Relaxed point defects in PaMg2Au3O6 (P6322)

Each is one defect in a periodic cell, named by the atoms that it adds and removes. Nearby atoms may have rearranged, and its site needn't be the most stable one. Unless it was free, the lattice is the bulk crystal's, which may come from another functional.

One O vacancy (Au18Mg12O35Pa6, charge +2), loosely relaxed in r2SCAN:
71
Lattice="8.4897 4.9015 0 0 9.803 0 0 0 12.1562" pbc="T T T"
Au 1.923 3.288 0.016
Au 4.706 4.933 0.005
Au 1.847 6.445 0.005
Au 7.58 6.51 0.016
Au 4.721 8.232 0.002
Au 4.589 11.4 0.011
Au 7.681 13.15 0.014
Au 2.036 9.238 0.088
O 4.668 4.999 2.031
O 1.849 6.446 2.043
O 4.79 8.168 2.038
O 7.497 9.883 2.02
O 4.6 11.378 2.05
O 1.979 3.27 2.066
O 7.513 6.453 2.057
O 7.658 13.13 2.051
Pa 5.647 3.286 2.976
Pa 2.851 8.121 2.985
Pa 8.487 8.178 3.008
Mg 5.655 9.817 3.039
Mg 8.471 11.439 3.046
Mg 2.825 4.906 3.076
Mg 5.655 6.544 3.069
Mg 2.905 1.785 3.239
Mg 8.322 4.91 3.221
O 1.038 1.463 3.91
O 0.951 4.956 4.03
O 3.78 6.52 4.033
O 0.945 8.241 3.957
O 6.548 8.183 4.023
O 3.698 9.835 3.958
O 6.601 11.421 4.017
O 3.763 3.36 4.087
O 6.534 4.956 4.083
Au 0.938 1.577 5.999
Au 0.97 8.205 6.029
Au 3.758 9.784 6.03
Au 3.803 3.334 6.129
Au 0.94 4.89 6.073
Au 6.575 4.891 6.125
Au 3.747 6.543 6.09
Au 6.608 8.199 6.072
Au 6.557 11.446 6.073
O 0.841 1.659 8.043
O 0.986 4.84 8.109
O 6.648 4.831 8.15
O 3.704 6.541 8.125
O 0.982 8.217 8.065
O 6.641 8.241 8.11
O 3.841 9.737 8.062
O 6.514 11.456 8.117
O 3.827 3.355 8.15
Mg 0.024 0.016 9.101
Pa 2.811 1.63 9.052
Mg 0.005 3.275 9.114
Mg 2.833 4.903 9.134
Pa 5.673 6.547 9.094
Mg 2.832 8.197 9.08
Mg 5.654 9.818 9.108
Pa 8.488 11.443 9.062
Mg 5.658 3.271 9.169
O 1.879 9.804 10.047
O 1.856 3.315 10.14
O 4.699 4.872 10.148
O 1.942 6.54 10.136
O 7.614 6.554 10.139
O 4.687 8.246 10.136
O 7.517 9.771 10.121
O 4.741 11.425 10.146
O 7.575 13.138 10.142
Au 7.523 9.815 12.142

One Mg vacancy (Au18Mg11O36Pa6, charge -2), loosely relaxed in r2SCAN:
71
Lattice="8.4897 4.9015 0 0 9.803 0 0 0 12.1562" pbc="T T T"
Au 4.684 8.207 0.016
Au 7.533 9.756 0.013
Au 4.763 11.464 0.014
O 2.1 9.983 1.95
O 1.985 3.277 2
O 4.665 4.992 2.003
O 1.834 6.452 2.001
O 7.287 6.629 1.952
O 4.677 8.226 2.047
O 7.518 9.75 2.045
O 4.78 11.448 2.046
O 7.598 12.813 1.957
Mg 2.94 1.703 3.036
Pa 5.816 3.362 3.04
Mg 2.828 4.908 3.028
Mg 5.548 6.603 3.036
Pa 8.485 7.992 3.036
Pa 2.669 8.256 3.04
Mg 5.658 9.807 3.044
Mg 8.488 11.314 3.037
O 3.809 3.325 4.026
O 0.967 4.844 4.024
O 3.709 6.544 4.027
O 1.196 1.724 4.117
O 6.398 5.083 4.118
O 0.894 7.899 4.125
O 6.501 8.173 4.069
O 3.82 9.892 4.067
O 6.648 11.351 4.071
Au 1.019 1.648 6.106
Au 3.811 3.306 6.059
Au 0.946 4.852 6.056
Au 6.553 4.966 6.106
Au 3.728 6.549 6.057
Au 0.91 8.085 6.109
Au 6.573 8.179 6.089
Au 3.797 9.827 6.087
Au 6.601 11.399 6.09
O 0.868 1.63 8.137
O 3.812 3.328 8.11
O 0.969 4.843 8.111
O 6.646 4.839 8.137
O 3.706 6.54 8.11
O 0.974 8.237 8.14
O 6.637 8.239 8.134
O 3.816 9.74 8.133
O 6.525 11.429 8.136
Mg 0 0.001 9.114
Pa 2.831 1.637 9.109
Mg 0 3.268 9.114
Mg 5.66 3.27 9.113
Mg 2.83 4.905 9.091
Pa 5.661 6.536 9.111
Mg 2.829 8.172 9.113
Mg 5.659 9.804 9.136
Pa 8.488 11.439 9.115
O 1.855 3.343 10.092
O 4.673 4.84 10.094
O 1.963 6.533 10.093
O 7.622 6.531 10.089
O 4.68 8.227 10.118
O 1.845 9.745 10.087
O 7.514 9.742 10.117
O 4.783 11.446 10.116
O 7.512 13.142 10.092
Au 1.921 3.294 12.137
Au 4.695 4.928 12.139
Au 1.88 6.511 12.139
Au 7.465 6.549 12.122
Au 1.941 9.877 12.118
Au 7.571 13.002 12.125

One Pa vacancy (Au18Mg12O36Pa5, charge -5), loosely relaxed in r2SCAN:
71
Lattice="8.4897 4.9015 0 0 9.803 0 0 0 12.1562" pbc="T T T"
Au 4.691 4.924 0.015
Au 4.714 11.41 0.02
Au 7.58 13.097 0.016
O 2.254 3.26 1.927
O 7.372 6.242 1.932
O 7.374 10.117 1.925
O 4.67 4.995 2.04
O 1.885 6.534 1.994
O 4.722 8.17 1.995
O 1.893 9.808 1.996
O 4.673 11.35 2.044
O 7.652 13.082 2.04
Mg 0.003 0.164 3.039
Mg 2.706 1.708 3.038
Pa 5.663 3.272 2.952
Mg 2.69 4.82 3.039
Mg 0.002 6.387 3.035
Mg 5.795 6.614 3.037
Mg 5.8 9.727 3.036
Pa 2.832 8.17 3.125
O 3.819 6.441 4.034
O 0.843 8.17 4.032
O 3.829 9.893 4.03
O 1.133 1.33 4.147
O 3.774 3.265 4.079
O 6.607 4.91 4.081
O 1.109 5.205 4.141
O 6.239 8.167 4.149
O 6.607 11.437 4.077
Au 1.011 1.537 6.082
Au 3.79 3.271 6.093
Au 6.611 4.89 6.094
Au 0.993 5.001 6.079
Au 3.773 6.496 6.058
Au 6.494 8.147 6.083
Au 0.921 8.178 6.057
Au 3.804 9.823 6.055
Au 6.589 11.432 6.093
O 3.823 3.342 8.143
O 0.977 4.837 8.149
O 6.644 4.826 8.145
O 3.71 6.533 8.125
O 0.977 8.227 8.125
O 3.807 9.752 8.125
O 6.514 11.441 8.144
O 0.869 1.639 8.151
O 6.646 8.23 8.151
Mg 0.002 0.002 9.115
Pa 2.814 1.645 9.114
Mg 0.001 3.269 9.114
Mg 5.661 3.269 9.137
Mg 2.832 4.903 9.113
Pa 0.001 6.518 9.111
Pa 5.676 6.547 9.115
Mg 2.831 8.171 9.092
Mg 5.662 9.804 9.116
O 1.846 3.334 10.078
O 4.684 4.848 10.105
O 1.975 6.541 10.086
O 7.619 6.543 10.08
O 4.67 8.248 10.086
O 1.848 9.726 10.087
O 7.517 9.738 10.079
O 4.781 11.438 10.106
O 7.519 13.131 10.104
Au 2.003 3.261 12.148
Au 1.899 6.54 12.136
Au 4.711 8.185 12.137
Au 1.89 9.795 12.138
Au 7.504 9.908 12.148
Au 7.478 6.446 12.151

One Au vacancy (Au17Mg12O36Pa6, charge -1), loosely relaxed in r2SCAN:
71
Lattice="8.4897 4.9015 0 0 9.803 0 0 0 12.1562" pbc="T T T"
Au 1.882 6.533 0.004
Au 7.551 6.524 -0.001
Au 4.738 8.182 0.007
O 1.97 3.266 2.027
O 4.681 4.962 2.038
O 1.831 6.472 2.035
O 7.509 6.458 2.029
O 4.799 8.18 2.035
O 7.51 9.87 2.034
O 4.697 11.395 2.027
O 7.594 13.064 2.031
O 1.893 9.785 2.131
Pa 0.004 3.261 3.01
Mg 2.823 4.914 3.031
Mg 5.651 6.544 3.03
Pa 2.802 8.214 3.038
Mg 0.03 9.785 3.012
Mg 5.66 9.803 3.03
Mg 2.827 11.402 3.009
Mg 8.488 11.435 3.036
Pa 5.654 3.271 3.057
O 0.963 1.596 4.034
O 3.689 3.264 4.037
O 0.97 4.945 4.035
O 6.643 4.971 4.035
O 3.799 6.485 4.032
O 6.551 8.162 4.032
O 3.862 9.897 4.049
O 6.637 11.37 4.041
O 0.817 8.135 4.058
Au 0.907 1.641 6.07
Au 3.76 3.271 6.078
Au 0.946 4.901 6.075
Au 6.617 4.903 6.075
Au 3.76 6.524 6.074
Au 0.913 8.151 6.083
Au 6.607 8.177 6.074
Au 3.829 9.8 6.074
Au 6.599 11.418 6.08
O 0.816 1.666 8.095
O 3.806 3.322 8.117
O 6.641 4.836 8.117
O 0.972 4.857 8.116
O 3.694 6.537 8.117
O 0.969 8.206 8.118
O 6.641 8.233 8.113
O 3.865 9.708 8.101
O 6.549 11.437 8.12
Mg 0.002 3.271 9.118
Mg 2.827 4.892 9.121
Pa 0.005 6.542 9.139
Pa 5.657 6.536 9.102
Mg 2.828 8.206 9.146
Mg 0.034 9.821 9.141
Mg 5.662 9.803 9.123
Pa 2.806 11.395 9.106
Mg 5.652 13.063 9.12
O 1.899 9.828 10.02
O 1.842 3.335 10.116
O 4.682 4.844 10.113
O 1.967 6.544 10.124
O 7.6 6.544 10.124
O 4.698 8.218 10.13
O 7.51 9.737 10.118
O 4.795 11.433 10.115
O 7.512 13.149 10.119
Au 1.9 3.286 12.147
Au 4.732 11.439 12.146
Au 4.699 4.9 12.153
Au 7.539 9.804 12.153
Au 7.545 13.086 12.152

One interstitial O atom (Au18Mg12O37Pa6, charge -2), loosely relaxed in r2SCAN:
73
Lattice="8.4897 4.9015 0 0 9.803 0 0 0 12.1562" pbc="T T T"
Au 1.907 3.303 0.007
Au 1.876 6.502 0.023
Au 7.553 6.517 0.007
Au 4.765 8.176 0.024
Au 1.846 9.835 0.023
Au 7.535 9.812 0.008
O 5.665 3.286 0.683
O 1.948 3.276 2.045
O 7.516 6.485 2.041
O 7.519 9.858 2.045
O 4.545 11.155 2.049
O 4.546 5.203 2.055
O 1.837 6.452 2.08
O 4.818 8.176 2.081
O 1.836 9.892 2.082
O 7.887 13.064 2.055
Pa 5.659 3.271 2.639
Pa 0 3.27 3.023
Pa 2.829 8.17 2.995
Mg 2.846 4.918 3.096
Mg 5.643 6.53 3.093
Mg 0.003 6.555 3.098
Mg 0.001 9.782 3.093
Mg 5.639 9.816 3.092
Mg 2.845 11.429 3.094
O 3.747 3.27 3.982
O 6.617 4.927 3.979
O 6.613 11.414 3.981
O 0.969 1.587 4.063
O 0.97 4.95 4.066
O 3.773 6.542 4.117
O 0.947 8.166 4.119
O 6.548 8.17 4.063
O 3.769 9.805 4.112
Au 3.799 3.275 6.024
Au 6.588 4.871 6.02
Au 6.584 11.451 6.023
Au 0.925 1.63 6.093
Au 0.943 4.888 6.096
Au 3.754 6.551 6.128
Au 0.969 8.177 6.131
Au 6.611 8.179 6.095
Au 3.765 9.775 6.125
O 0.86 1.64 8.128
O 3.807 3.318 8.089
O 0.969 4.828 8.131
O 6.623 4.845 8.089
O 3.679 6.546 8.149
O 6.648 8.229 8.13
O 3.807 9.713 8.147
O 6.544 11.438 8.089
O 0.998 8.244 8.153
Mg 5.657 3.266 9.129
Mg 2.826 4.898 9.106
Mg 8.486 4.905 9.108
Pa 5.65 6.528 9.119
Mg 8.488 8.168 9.137
Mg 5.663 9.801 9.106
Pa 2.835 11.433 9.111
Pa 8.487 11.447 9.122
Mg 2.829 8.17 9.165
O 1.855 3.335 10.118
O 4.658 4.86 10.079
O 1.947 6.523 10.108
O 7.617 6.53 10.121
O 4.699 8.229 10.11
O 7.504 9.741 10.12
O 1.844 9.761 10.11
O 4.774 11.408 10.072
O 7.534 13.14 10.078
Au 4.513 5.226 12.121
Au 4.505 11.092 12.115
Au 7.93 13.05 12.12

One interstitial Mg atom (Au18Mg13O36Pa6, charge +2), loosely relaxed in r2SCAN:
73
Lattice="8.4897 4.9015 0 0 9.803 0 0 0 12.1562" pbc="T T T"
Mg 8.484 14.689 1.469
O 7.465 6.508 1.948
O 1.906 9.889 1.95
O 7.597 12.995 1.949
O 1.938 3.271 2.014
O 4.7 4.942 2.016
O 1.856 6.498 2.016
O 4.787 8.163 2.013
O 7.509 9.866 2.008
O 4.674 11.373 2.012
Mg 2.834 1.638 3.01
Pa 5.634 3.253 3.018
Mg 2.829 4.903 3.018
Mg 5.654 6.535 3.011
Pa 2.847 8.154 3.012
Pa 8.489 8.194 3.004
Mg 5.657 9.798 3.007
Mg 8.486 11.427 3.014
O 3.697 3.263 4.015
O 0.973 4.964 4.01
O 3.811 6.474 4.01
O 6.559 8.156 4.004
O 3.788 9.843 4.004
O 6.624 11.389 4.008
O 1.032 1.623 4.073
O 6.58 4.979 4.073
O 0.875 8.105 4.074
Mg 0.004 0.009 4.543
Au 3.773 6.532 6.049
Au 6.601 8.176 6.046
Au 3.792 9.792 6.046
Au 6.586 11.402 6.049
Au 1.061 1.816 6.126
Au 3.775 3.286 6.056
Au 0.961 4.897 6.051
Au 6.404 4.89 6.125
Au 1.033 7.982 6.127
O 0.887 1.659 8.121
O 3.827 3.346 8.085
O 0.989 4.824 8.082
O 6.619 4.829 8.123
O 3.69 6.54 8.081
O 0.994 8.212 8.123
O 6.628 8.225 8.078
O 3.814 9.754 8.078
O 6.541 11.418 8.079
Pa 2.862 1.653 9.087
Mg 0.005 3.27 9.089
Mg 2.835 4.906 9.102
Pa 0.002 6.502 9.087
Pa 5.637 6.549 9.087
Mg 2.834 8.17 9.089
Mg 0.004 9.803 9.088
Mg 5.662 9.8 9.077
Mg 5.663 13.069 9.09
O 1.874 3.333 10.1
O 4.681 4.857 10.101
O 1.949 6.53 10.099
O 7.617 6.561 10.054
O 4.674 8.241 10.098
O 1.879 9.744 10.054
O 7.509 9.722 10.094
O 4.807 11.44 10.096
O 7.496 13.108 10.057
Au 2.092 9.828 12.05
Au 1.904 3.308 12.129
Au 4.703 4.903 12.131
Au 1.9 6.53 12.131
Au 7.454 6.712 12.051
Au 4.717 8.172 12.131
Au 7.53 9.795 12.123
Au 4.725 11.423 12.126
Au 7.438 12.877 12.052

One interstitial Au atom (Au19Mg12O36Pa6, charge +1), loosely relaxed in r2SCAN:
73
Lattice="8.4897 4.9015 0 0 9.803 0 0 0 12.1562" pbc="T T T"
Au 1.918 3.33 0.01
Au 4.693 4.896 0.002
Au 1.888 6.516 0.02
Au 7.557 6.555 0.028
Au 4.703 8.145 0.012
Au 7.724 9.283 0.024
Au 6.619 11.52 0.041
Au 7.884 13.622 0.01
O 4.674 4.97 2.031
O 1.845 6.479 2.047
O 4.77 8.162 2.042
O 1.857 9.864 2.035
O 4.558 11.356 2.039
O 7.697 13.208 2.05
O 1.919 3.286 2.063
O 7.531 6.515 2.069
O 7.547 9.759 2.071
Pa 5.66 3.271 2.974
Mg 0.016 6.544 3.049
Mg 5.64 9.786 3.044
Mg 0.007 0.018 3.116
Mg 2.821 1.635 3.094
Mg 2.829 4.907 3.06
Mg 5.651 6.537 3.058
Pa 2.824 8.168 3.073
Pa 0.011 3.259 3.177
O 3.74 3.279 4.028
O 6.603 4.944 4.033
O 6.624 11.402 3.999
O 1.012 1.528 4.074
O 0.99 4.998 4.077
O 3.801 6.474 4.05
O 0.881 8.163 4.074
O 6.495 8.164 4.066
O 3.808 9.852 4.059
Au 0.915 1.598 6.091
Au 3.803 3.299 6.066
Au 0.955 4.944 6.11
Au 6.582 4.883 6.07
Au 3.759 6.518 6.09
Au 0.939 8.148 6.11
Au 6.568 8.185 6.094
Au 3.799 9.778 6.087
Au 6.59 11.424 6.089
O 0.806 1.641 8.109
O 3.829 3.355 8.1
O 6.623 4.839 8.107
O 0.968 4.872 8.147
O 3.698 6.528 8.128
O 0.981 8.197 8.145
O 6.623 8.228 8.124
O 3.816 9.704 8.116
O 6.549 11.437 8.177
Pa 2.809 1.639 8.996
Mg 0.002 0.015 9.066
Mg 5.652 3.283 9.136
Mg 2.832 4.903 9.121
Pa 5.652 6.529 9.101
Mg 2.83 8.164 9.127
Mg 8.486 8.165 9.094
Mg 5.646 9.78 9.137
Pa 0 6.537 9.188
O 1.879 3.303 10.114
O 4.684 4.836 10.132
O 1.96 6.533 10.147
O 7.598 6.542 10.144
O 4.678 8.209 10.139
O 7.552 9.645 10.138
O 1.864 9.786 10.113
O 4.662 11.41 10.11
O 7.591 13.256 10.129
Au 1.883 9.849 12.153
Au 4.155 11.304 12.152

Mg in place of one Pa atom (Au18Mg13O36Pa5, charge -3), loosely relaxed in r2SCAN:
72
Lattice="8.4897 4.9015 0 0 9.803 0 0 0 12.1562" pbc="T T T"
Au 1.894 3.273 0.029
Au 4.704 4.914 0.008
Au 1.893 6.521 -0.001
Au 7.554 6.548 0.029
Au 7.548 9.807 0.027
Au 4.715 11.432 0.008
Au 7.566 13.093 0.008
O 1.899 3.27 2.024
O 4.679 4.975 2.037
O 1.861 6.499 2.029
O 7.541 6.532 2.024
O 4.759 8.17 2.027
O 1.868 9.845 2.028
O 7.538 9.817 2.022
O 4.674 11.372 2.038
O 7.627 13.077 2.038
Mg -0.001 0.157 3.038
Mg 2.699 1.712 3.035
Pa 5.659 3.273 3.009
Mg 2.695 4.828 3.043
Mg 5.792 6.614 3.036
Mg 8.488 8.172 3.038
Mg 5.789 9.728 3.038
Mg 8.488 11.288 3.037
Pa 2.829 8.171 3.068
O 3.728 3.267 4.049
O 6.627 4.946 4.047
O 3.805 6.463 4.036
O 0.863 8.168 4.037
O 3.817 9.87 4.037
O 6.622 11.4 4.047
O 0.953 1.627 4.052
O 0.942 4.912 4.051
O 6.589 8.169 4.053
Au 0.948 1.632 6.048
Au 0.936 4.897 6.047
Au 6.602 8.169 6.048
Au 3.774 3.274 6.078
Au 6.623 4.907 6.077
Au 3.769 6.512 6.065
Au 0.932 8.174 6.067
Au 3.793 9.807 6.067
Au 6.594 11.42 6.078
O 0.877 1.632 8.125
O 3.813 3.337 8.126
O 0.974 4.847 8.125
O 6.642 4.836 8.126
O 3.709 6.536 8.12
O 0.976 8.222 8.122
O 6.634 8.228 8.125
O 3.802 9.748 8.123
O 6.522 11.436 8.128
Mg 0.001 0.002 9.116
Pa 2.815 1.643 9.115
Mg -0.001 3.27 9.115
Mg 5.659 3.271 9.122
Mg 2.829 4.903 9.114
Pa 5.671 6.546 9.115
Mg 2.829 8.17 9.109
Mg 5.66 9.804 9.117
Pa 8.488 11.424 9.116
O 1.856 3.329 10.107
O 4.685 4.848 10.11
O 1.965 6.537 10.106
O 7.611 6.539 10.106
O 4.675 8.241 10.106
O 1.846 9.735 10.106
O 7.511 9.749 10.108
O 4.779 11.443 10.109
O 7.514 13.13 10.11
Au 4.725 8.184 12.155
Au 1.876 9.804 12.154

Mg in place of one Au atom (Au17Mg13O36Pa6, charge +1), loosely relaxed in r2SCAN:
72
Lattice="8.4897 4.9015 0 0 9.803 0 0 0 12.1562" pbc="T T T"
Au 7.594 6.508 0.002
Au 1.885 6.582 0.006
Au 4.707 8.195 0.008
O 1.864 9.783 1.916
O 1.954 3.248 2.018
O 4.693 4.942 2.032
O 1.855 6.491 2.032
O 7.532 6.461 2.023
O 4.77 8.166 2.033
O 7.527 9.84 2.031
O 4.694 11.383 2.02
O 7.609 13.061 2.021
Mg 2.835 4.894 3.034
Mg 0.001 6.526 3.04
Mg 5.661 6.524 3.036
Mg 0.011 9.783 3.044
Mg 5.663 9.795 3.027
Mg 2.831 11.412 3.009
Pa 0.009 3.258 3.066
Pa 2.827 8.168 3.079
Pa 5.655 13.064 3.075
O 0.995 1.541 4.014
O 3.69 3.25 4.032
O 0.989 4.956 4.034
O 6.647 4.96 4.035
O 3.812 6.458 4.04
O 0.864 8.16 4.049
O 6.535 8.154 4.032
O 3.809 9.873 4.03
O 6.64 11.361 4.037
Au 0.938 1.605 6.06
Au 3.768 3.275 6.073
Au 0.969 4.9 6.075
Au 6.624 4.9 6.075
Au 3.766 6.519 6.081
Au 0.943 8.187 6.094
Au 6.602 8.178 6.076
Au 3.794 9.802 6.074
Au 6.592 11.412 6.079
O 0.865 1.638 8.104
O 3.818 3.345 8.113
O 0.99 4.843 8.118
O 6.646 4.845 8.117
O 3.694 6.549 8.123
O 6.644 8.239 8.118
O 0.999 8.26 8.138
O 3.81 9.731 8.12
O 6.532 11.444 8.121
Mg 0.014 0.019 9.105
Pa 2.83 1.634 9.071
Mg 0.005 3.276 9.115
Mg 5.661 3.279 9.113
Mg 2.838 4.911 9.118
Pa 0.008 6.542 9.082
Pa 5.657 6.543 9.085
Mg 2.831 8.196 9.145
Mg 5.665 9.81 9.127
O 1.868 3.316 10.12
O 4.692 4.863 10.122
O 7.614 6.543 10.133
O 1.948 6.562 10.134
O 4.693 8.231 10.137
O 7.527 9.763 10.122
O 4.77 11.448 10.117
O 7.536 13.144 10.125
O 1.867 9.823 10.238
Au 1.919 3.239 12.146
Au 4.708 11.437 12.146
Au 7.59 13.093 12.149
Au 4.714 4.905 12.154
Mg 1.553 9.791 12.154
Au 7.551 9.801 12.154

Pa in place of one Mg atom (Au18Mg11O36Pa7, charge +3), loosely relaxed in r2SCAN:
72
Lattice="8.4897 4.9015 0 0 9.803 0 0 0 12.1562" pbc="T T T"
Au 1.832 3.306 0.023
Au 4.714 4.831 0.025
Au 1.947 6.582 0.023
Au 4.719 8.155 0.016
Au 7.556 9.809 0.007
Au 4.705 11.443 0.006
O 7.471 6.742 1.997
O 2.1 9.768 1.993
O 7.405 12.905 1.995
O 1.796 3.286 2.085
O 4.751 4.819 2.088
O 1.941 6.612 2.085
O 4.744 8.141 2.076
O 7.559 9.838 2.069
O 4.677 11.429 2.069
Pa 0.001 0.001 2.561
Mg 2.825 1.632 2.996
Mg 2.829 4.904 2.962
Mg 5.662 6.534 2.998
Mg 5.66 9.803 2.956
Mg 8.488 11.441 2.994
Pa 5.497 3.18 3.309
Pa 0.007 3.449 3.31
Pa 2.978 8.079 3.306
O 0.925 1.461 3.945
O 6.761 4.973 3.944
O 0.797 8.272 3.946
O 3.492 3.236 4.08
O 1.056 5.162 4.079
O 3.935 6.314 4.081
O 6.484 8.175 4.066
O 3.836 9.909 4.062
O 6.657 11.325 4.06
Au 0.92 1.559 6.034
Au 6.675 4.926 6.032
Au 0.894 8.223 6.035
Au 3.663 3.264 6.115
Au 1.007 5.008 6.114
Au 3.824 6.439 6.118
Au 6.573 8.191 6.106
Au 3.81 9.825 6.101
Au 6.596 11.393 6.1
O 0.894 1.636 8.061
O 3.81 3.336 8.128
O 0.992 4.841 8.127
O 6.624 4.858 8.06
O 3.701 6.527 8.132
O 0.976 8.212 8.061
O 6.634 8.227 8.127
O 3.811 9.747 8.122
O 6.539 11.429 8.122
Mg 0.003 0.002 9.07
Pa 2.833 1.64 9.127
Mg 0.009 3.272 9.095
Mg 5.658 3.272 9.095
Pa 0.006 6.534 9.127
Pa 5.659 6.534 9.135
Mg 2.832 8.165 9.099
Mg 5.663 9.804 9.146
Mg 2.833 4.904 9.167
O 1.856 3.317 10.144
O 4.697 4.847 10.146
O 7.65 6.534 10.094
O 1.946 6.554 10.144
O 4.686 8.226 10.142
O 1.834 9.727 10.092
O 7.522 9.749 10.135
O 4.782 11.444 10.134
O 7.507 13.16 10.092
Au 7.555 6.662 12.098
Au 1.985 9.75 12.095
Au 7.442 13.006 12.096

Pa in place of one Au atom (Au17Mg12O36Pa7, charge +4), loosely relaxed in r2SCAN:
72
Lattice="8.4897 4.9015 0 0 9.803 0 0 0 12.1562" pbc="T T T"
Au 7.618 6.491 0.01
Au 1.91 6.669 0.036
Au 4.608 8.225 0.042
Au 7.552 9.816 0
O 1.864 9.821 1.937
O 1.925 3.218 1.988
O 4.699 4.923 2.01
O 7.549 6.466 2.025
O 7.528 9.849 2.024
O 4.644 11.366 1.975
O 7.643 13.097 2.004
O 1.913 6.593 2.068
O 4.652 8.165 2.072
Mg 2.843 4.866 2.995
Mg 0.001 6.54 3.029
Mg 5.675 6.499 3.017
Mg 5.651 9.799 3.005
Pa 5.66 13.051 3.045
Mg 2.851 1.674 3.13
Pa 8.479 8.185 3.098
Mg 8.424 4.895 3.158
Pa 2.882 8.068 3.378
O 0.996 1.531 4.011
O 3.703 3.267 4.024
O 6.611 4.944 4.042
O 1.01 4.976 4.023
O 6.504 8.153 4.025
O 3.812 9.902 4.043
O 6.624 11.375 4.029
O 3.881 6.33 4.082
O 0.84 8.184 4.067
Au 0.903 1.595 6.046
Au 3.813 3.358 6.045
Au 0.985 4.903 6.078
Au 6.59 4.906 6.073
Au 3.805 6.446 6.108
Au 0.915 8.198 6.105
Au 6.586 8.184 6.079
Au 3.828 9.802 6.074
Au 6.578 11.415 6.082
O 0.837 1.616 8.084
O 3.885 3.472 8.07
O 1.01 4.825 8.134
O 6.613 4.858 8.107
O 3.707 6.527 8.132
O 6.631 8.227 8.132
O 1.004 8.267 8.138
O 3.812 9.699 8.104
O 6.502 11.447 8.136
Pa 2.88 1.732 8.771
Mg 8.43 4.906 8.992
Mg 2.855 8.126 9.022
Mg 0.003 3.264 9.13
Mg 5.677 3.302 9.134
Pa 5.664 6.55 9.112
Mg 5.652 9.805 9.149
Pa 8.484 11.424 9.059
Mg 2.846 4.934 9.163
O 1.917 3.211 10.087
O 4.701 4.87 10.143
O 7.643 6.512 10.149
O 7.525 9.766 10.134
O 4.641 11.438 10.077
O 7.562 13.147 10.124
O 1.931 6.594 10.168
O 4.647 8.238 10.176
O 1.863 9.791 10.205
Au 1.918 3.145 12.119
Pa 1.831 9.811 12.141
Au 4.573 11.375 12.107
Au 7.648 13.128 12.14
Au 4.718 4.882 12.154

Au in place of one Mg atom (Au19Mg11O36Pa6, charge +1), loosely relaxed in r2SCAN:
72
Lattice="8.4897 4.9015 0 0 9.803 0 0 0 12.1562" pbc="T T T"
Au 1.919 3.327 0.014
Au 1.813 9.836 0.015
O 7.436 12.623 1.852
O 4.721 4.969 2.033
O 1.87 6.527 2.043
O 7.483 6.461 2.029
O 4.755 8.162 2.037
O 7.536 9.734 2.04
O 4.635 11.303 2.029
O 1.987 3.315 2.052
O 1.766 9.96 2.067
Pa 5.671 13.002 2.948
Mg 2.876 4.921 3.046
Au 8.415 4.947 3.036
Mg 5.62 6.561 3.039
Pa 2.826 8.172 3.038
Mg 5.668 9.757 3.033
Mg 8.462 11.351 3
Mg 2.893 1.704 3.077
Pa 0.066 3.292 3.129
O 3.828 3.313 4.038
O 1.021 5.041 4.047
O 3.799 6.511 4.041
O 6.549 8.134 4.047
O 0.746 8.197 4.011
O 3.772 9.823 4.032
O 6.614 11.33 4.026
O 6.641 4.996 4.051
O 1.277 1.954 4.226
Au 3.841 3.312 6.087
Au 6.658 4.923 6.087
Au 0.976 4.962 6.085
Au 3.761 6.543 6.084
Au 0.88 8.221 6.063
Au 6.601 8.156 6.086
Au 3.757 9.784 6.083
Au 6.568 11.384 6.064
Au 1.062 1.763 6.204
O 3.809 3.326 8.122
O 0.984 4.833 8.115
O 6.633 4.856 8.103
O 3.699 6.538 8.116
O 0.989 8.238 8.089
O 6.637 8.224 8.12
O 3.792 9.754 8.12
O 6.523 11.419 8.098
O 0.862 1.632 8.199
Mg 0.002 0.002 9.117
Mg 0 3.273 9.147
Mg 5.658 3.27 9.087
Mg 2.832 4.906 9.122
Pa 5.654 6.541 9.117
Mg 2.823 8.176 9.116
Mg 5.658 9.803 9.111
Pa 8.488 11.431 9.08
Pa 2.835 1.639 9.152
O 7.51 13.147 10.037
O 1.865 3.349 10.136
O 4.687 4.847 10.116
O 1.94 6.548 10.113
O 7.602 6.538 10.133
O 4.678 8.237 10.119
O 1.85 9.73 10.145
O 7.514 9.745 10.114
O 4.796 11.44 10.117
Au 7.493 12.905 12.031
Au 4.727 4.915 12.15
Au 7.559 6.477 12.149
Au 1.897 6.564 12.15
Au 7.543 9.724 12.149
Au 4.68 11.387 12.147
Au 4.707 8.182 12.151
